Relaxed point defects in LaTl3O6 (Ia-3)

Each is one defect in a periodic cell, named by the atoms that it adds and removes. Nearby atoms may have rearranged, and its site needn't be the most stable one. Unless it was free, the lattice is the bulk crystal's, which may come from another functional.

Tl in place of one O atom (La8O47Tl25, charge +4, atomic moments summing to 0.8 μB), relaxed in r2SCAN:
80
Lattice="0 0 -10.8223 0 10.8223 0 10.8223 0 0" pbc="T T T"
Tl 8.308 0.079 -10.753
Tl 2.607 10.476 -10.767
Tl 2.691 5.265 -10.739
Tl 8.219 5.735 -10.743
Tl 5.451 2.883 -10.591
Tl 0.072 8.028 -10.476
O 3.861 1.343 -9.877
O 6.762 1.21 -9.681
O 4.177 9.095 -9.746
O 7.029 4.197 -9.611
O 9.264 9.417 -9.573
O 1.735 6.771 -9.549
O 6.745 7.149 -9.513
O 9.605 1.612 -9.437
O 1.308 3.759 -9.308
O 4.114 4.335 -9.179
O 9.666 6.574 -9.201
O 1.295 9.692 -9.171
Tl 5.321 10.686 -8.807
Tl 5.603 5.573 -8.381
Tl 10.61 0.122 -8.199
Tl 0.404 5.342 -8.111
La 3.046 2.57 -7.996
La 7.924 2.646 -7.979
La 8.3 8.05 -7.799
La 2.669 8.361 -7.74
O 6.823 9.906 -7.237
O 5.566 2.54 -7.111
O 3.856 10.568 -7.076
O 1.225 1.31 -6.976
O 9.544 4.269 -7.033
O 4.173 6.696 -7.008
O 6.963 6.136 -6.75
O 1.085 6.836 -6.652
O 9.942 9.488 -6.636
O 1.816 4.017 -6.386
O 9.191 1.665 -6.232
Tl 0.109 2.862 -5.594
Tl 5.57 10.697 -5.647
Tl 5.612 7.362 -5.525
Tl 8.463 5.2 -5.355
Tl 2.286 0.292 -5.35
Tl 2.545 5.64 -5.216
Tl 8.806 10.7 -5.183
Tl 5.233 3.12 -5.137
Tl 0.068 8.027 -5.099
O 2.16 9.002 -5.141
O 8.745 7.326 -4.983
O 4.2 1.142 -4.43
O 7.085 0.842 -4.204
O 6.04 8.976 -4.179
O 6.709 4.374 -4.094
O 4.104 6.723 -4.096
O 3.691 4.01 -3.959
O 9.793 4.037 -4
O 1.078 1.48 -3.908
O 1.142 6.642 -3.654
O 9.895 9.551 -3.646
La 8.059 8.101 -2.782
La 2.799 8.349 -2.832
La 8.018 2.777 -2.707
Tl 5.047 5.358 -2.586
Tl 5.7 0.071 -2.471
La 2.992 2.309 -2.382
Tl 10.724 5.336 -2.384
Tl 0.168 0.085 -2.318
O 3.596 10.542 -1.999
O 5.857 2.168 -1.87
O 9.074 0.954 -1.718
O 6.751 6.402 -1.65
O 1.387 4.118 -1.423
O 9.617 6.986 -1.333
O 1.128 9.135 -1.265
O 3.819 6.923 -1.231
O 6.838 9.527 -1.156
O 4.116 4.049 -1.091
O 9.241 4.046 -1.022
O 1.305 1.273 -0.863
Tl 5.486 7.909 -0.273
Tl 0.018 2.867 -0.011

One O vacancy (La16O95Tl48, charge +2), relaxed in r2SCAN:
159
Lattice="-10.8223 -10.8223 0 -10.8223 0 -10.8223 0 -10.8223 -10.8223" pbc="T T T"
O -12.549 -12.145 -20.568
O -14.993 -14.687 -20.376
O -17.47 -17.308 -20.214
Tl -15.926 -16.28 -18.993
La -13.461 -13.6 -18.885
Tl -11.156 -10.772 -18.93
La -18.677 -18.81 -18.807
O -16.156 -18.547 -17.975
O -17.441 -15.099 -17.897
O -15.016 -12.089 -17.88
O -9.491 -9.532 -17.862
O -11.955 -12.433 -17.45
O -14.591 -15.282 -17.438
O -12.391 -9.615 -17.418
O -19.905 -17.492 -17.261
Tl -16.25 -13.552 -16.605
Tl -10.788 -8.085 -16.528
Tl -8.357 -10.549 -16.257
Tl -13.281 -16.496 -16.173
Tl -18.928 -15.883 -16.179
Tl -13.523 -11.173 -16.25
Tl -16.207 -18.811 -15.86
Tl -10.825 -13.52 -15.853
O -17.43 -14.587 -15.055
O -9.24 -12.15 -15.141
O -14.615 -9.632 -15.116
O -6.72 -9.548 -15.143
O -14.661 -20.405 -15.013
O -12.372 -14.909 -15.034
O -15.097 -12.487 -15.031
O -11.985 -7.043 -14.991
O -11.842 -17.795 -14.928
O -17.83 -17.441 -14.895
O -9.762 -9.256 -14.902
O -14.881 -17.373 -14.829
O -20.453 -15.053 -14.637
O -12.09 -11.935 -14.575
O -9.51 -15.048 -14.496
Tl -15.943 -10.835 -13.566
Tl -5.125 -10.761 -13.624
La -13.456 -18.924 -13.489
Tl -16.569 -16.258 -13.533
La -18.975 -13.522 -13.515
La -13.56 -13.497 -13.495
La -8.008 -13.383 -13.525
La -13.56 -8.139 -13.548
Tl -11.114 -5.462 -13.537
Tl -11.079 -16.178 -13.419
Tl -10.576 -10.834 -13.431
La -8.035 -8.357 -13.418
O -7.062 -11.221 -12.838
O -12.07 -20.55 -12.463
O -14.996 -15.191 -12.529
O -17.504 -11.952 -12.477
O -9.528 -6.632 -12.517
O -12.17 -9.697 -12.37
O -9.579 -17.407 -12.337
O -9.688 -12.455 -12.081
O -20.518 -12.401 -12.052
O -15.166 -9.193 -12.099
O -17.855 -15.019 -11.999
O -6.976 -14.893 -11.996
O -12.006 -14.613 -12.035
O -14.686 -12.078 -11.958
O -4.016 -12.105 -12.028
O -4.216 -9.201 -12.043
O -6.549 -7.1 -12.026
O -12.431 -6.693 -11.964
O -11.947 -3.845 -12.047
O -12.393 -17.485 -11.915
O -9.375 -9.562 -11.847
Tl -16.272 -13.575 -11.202
Tl -10.759 -18.962 -11.055
Tl -5.324 -13.671 -11.092
Tl -10.909 -8.114 -11.076
Tl -8.108 -16.527 -10.887
Tl -2.765 -10.557 -10.857
Tl -8.152 -5.751 -10.861
Tl -13.533 -15.926 -10.816
Tl -18.977 -11.114 -10.831
Tl -8.162 -11.114 -10.804
Tl -13.551 -10.528 -10.829
Tl -13.476 -5.163 -10.79
Tl -16.261 -8.095 -10.573
Tl -10.819 -13.538 -10.493
Tl -5.4 -8.13 -10.463
Tl -10.835 -2.711 -10.506
O -6.583 -12.47 -9.757
O -9.207 -15.003 -9.742
O -17.508 -12.517 -9.68
O -12.424 -12.083 -9.692
O -7.027 -9.587 -9.652
O -3.813 -6.65 -9.67
O -9.192 -4.128 -9.705
O -15.076 -14.591 -9.646
O -17.852 -9.585 -9.567
O -1.159 -9.234 -9.611
O -9.681 -7.016 -9.604
O -14.603 -6.725 -9.617
O -12.105 -9.162 -9.464
O -9.539 -17.919 -9.439
O -15.005 -9.797 -9.29
O -12.04 -15.152 -9.201
O -9.58 -11.962 -9.202
O -4.175 -9.706 -9.172
O -6.676 -6.511 -9.176
O -12.022 -4.342 -9.167
O -9.673 -1.097 -9.178
Tl -16.524 -11.007 -8.341
La -8.12 -13.553 -8.166
Tl -10.443 -16.281 -8.13
La -13.469 -13.59 -8.123
Tl -5.745 -10.854 -8.142
Tl -11.186 -10.81 -8.143
La -8.115 -8.104 -8.115
La -2.688 -8.1 -8.134
Tl -10.515 -5.477 -8.106
Tl -5.111 -5.39 -8.125
La -8.219 -2.682 -8.091
La -13.767 -8.243 -7.981
O -15.022 -12.042 -7.074
O -9.647 -9.656 -7.053
O -12.191 -6.677 -7.021
O -1.17 -6.596 -7.014
O -6.666 -4.157 -7.028
O -9.678 -14.645 -6.699
O -11.96 -12.432 -6.664
O -7.037 -12.047 -6.659
O -4.255 -7.061 -6.665
O -7.054 -0.964 -6.727
O -6.594 -9.216 -6.647
O -9.292 -6.634 -6.585
O -3.8 -4.231 -6.617
O -9.711 -3.824 -6.6
O -12.539 -9.596 -6.448
Tl -5.393 -2.701 -5.789
Tl -10.856 -8.162 -5.748
Tl -13.533 -11.204 -5.37
Tl -8.124 -10.506 -5.444
Tl -2.711 -5.763 -5.421
Tl -8.167 -5.038 -5.396
Tl -10.832 -13.555 -5.112
Tl -5.424 -8.125 -5.112
O -9.182 -12.065 -4.302
O -7.07 -6.597 -4.338
O -1.665 -4.198 -4.264
O -9.701 -9.234 -4.187
O -6.513 -3.723 -4.18
O -4.234 -1.621 -4.213
O -12.045 -12.035 -3.789
O -6.658 -9.641 -3.818
O -4.206 -6.591 -3.828
La -8.147 -8.082 -2.776
Tl -5.731 -5.384 -2.768
Tl -10.499 -10.83 -2.728
La -2.691 -2.736 -2.669
O -4.121 -4.358 -1.6
O -6.564 -6.981 -1.345
O -9.172 -9.541 -1.137
